Relaxed surfaces of TiV2O4 (Cmmm)

Miller indices refer to the conventional cell with roughly a = 6.1 Å, b = 8.4 Å, c = 3.0 Å. A slab's termination, or an adsorbate's site, needn't be the most stable one. Unless it was free, the lattice is the bulk crystal's, which may come from another functional.

A (201) slab with N added as an adsorbate (1 N, 32 O, 8 Ti and 16 V atoms, net moment 3 μB), relaxed in RPBE with the first 28 atoms held:
57
Lattice="8.3219 0 0 0 8.5844 0 0 0 21.3866" pbc="T T F"
O 4.161 0.318 5.955
O 0 4.61 5.955
O 2.182 2.34 6.197
O 6.14 2.34 6.197
O 1.979 6.632 6.197
O 6.343 6.632 6.197
O 4.161 4.248 6.272
O 0 8.541 6.272
V 2.161 0.264 6.422
V 6.16 0.264 6.422
Ti 4.161 2.165 6.389
V 2 4.557 6.422
V 6.322 4.557 6.422
Ti 0 6.457 6.389
V 2.07 2.056 8.247
V 6.252 2.056 8.247
V 2.091 6.349 8.247
V 6.231 6.349 8.247
Ti 0 0.148 8.251
O 4.161 2.326 8.281
Ti 4.161 4.44 8.251
O 0 6.619 8.281
O 2.144 4.234 8.438
O 6.177 4.234 8.438
O 2.017 8.526 8.438
O 6.305 8.526 8.438
O 0 2.086 8.534
O 4.161 6.378 8.534
O 0.013 0.07 10.361
O 2.006 2.149 10.375
O 4.186 4.352 10.361
O 6.35 2.204 10.462
O 2.164 6.452 10.474
O 6.185 6.495 10.458
V 2.102 0.055 10.586
V 6.255 0.094 10.649
Ti 0.063 2.003 10.61
O 0.027 4.125 10.606
V 2.114 4.307 10.642
V 6.259 4.371 10.638
Ti 4.174 6.287 10.645
O 4.176 8.43 10.608
Ti 4.2 0.012 12.503
V 6.184 1.898 12.495
Ti 0.02 4.265 12.501
V 2.022 6.191 12.506
V 6.362 6.198 12.489
O 2.195 0.036 12.621
O 0.037 2.206 12.558
O 4.158 6.525 12.618
O 2.037 4.081 12.681
O 6.371 4.107 12.683
O 6.169 8.394 12.698
O 0.034 6.125 12.919
O 4.222 1.841 12.984
V 2.196 2.043 13.24
N 2.015 2.031 14.787

A (201) slab (32 O, 8 Ti and 16 V atoms), relaxed in RPBE with the first 28 atoms held:
56
Lattice="8.3219 0 0 0 8.5844 0 0 0 21.3866" pbc="T T F"
O 4.161 0.318 5.955
O 0 4.61 5.955
O 2.182 2.34 6.197
O 6.14 2.34 6.197
O 1.979 6.632 6.197
O 6.343 6.632 6.197
O 4.161 4.248 6.272
O 0 8.541 6.272
V 2.161 0.264 6.422
V 6.16 0.264 6.422
Ti 4.161 2.165 6.389
V 2 4.557 6.422
V 6.322 4.557 6.422
Ti 0 6.457 6.389
V 2.07 2.056 8.247
V 6.252 2.056 8.247
V 2.091 6.349 8.247
V 6.231 6.349 8.247
Ti 0 0.148 8.251
O 4.161 2.326 8.281
Ti 4.161 4.44 8.251
O 0 6.619 8.281
O 2.144 4.234 8.438
O 6.177 4.234 8.438
O 2.017 8.526 8.438
O 6.305 8.526 8.438
O 0 2.086 8.534
O 4.161 6.378 8.534
O 0 0.05 10.354
O 2.016 2.195 10.45
O 6.307 2.196 10.449
O 4.161 4.343 10.354
O 2.145 6.487 10.45
O 6.176 6.488 10.45
V 2.07 0.081 10.639
V 6.251 0.08 10.639
Ti 0 1.988 10.636
O 0 4.104 10.605
V 2.091 4.372 10.639
V 6.23 4.373 10.639
Ti 4.16 6.281 10.637
O 4.161 8.395 10.606
V 2.162 1.874 12.466
V 6.159 1.875 12.466
Ti 0 4.265 12.496
V 1.998 6.166 12.466
V 6.323 6.166 12.466
Ti 4.161 8.557 12.498
O 0 2.181 12.614
O 4.16 6.474 12.616
O 1.978 4.089 12.689
O 6.344 4.09 12.689
O 2.182 8.382 12.688
O 6.139 8.382 12.688
O 4.16 1.819 12.934
O 0 6.113 12.93
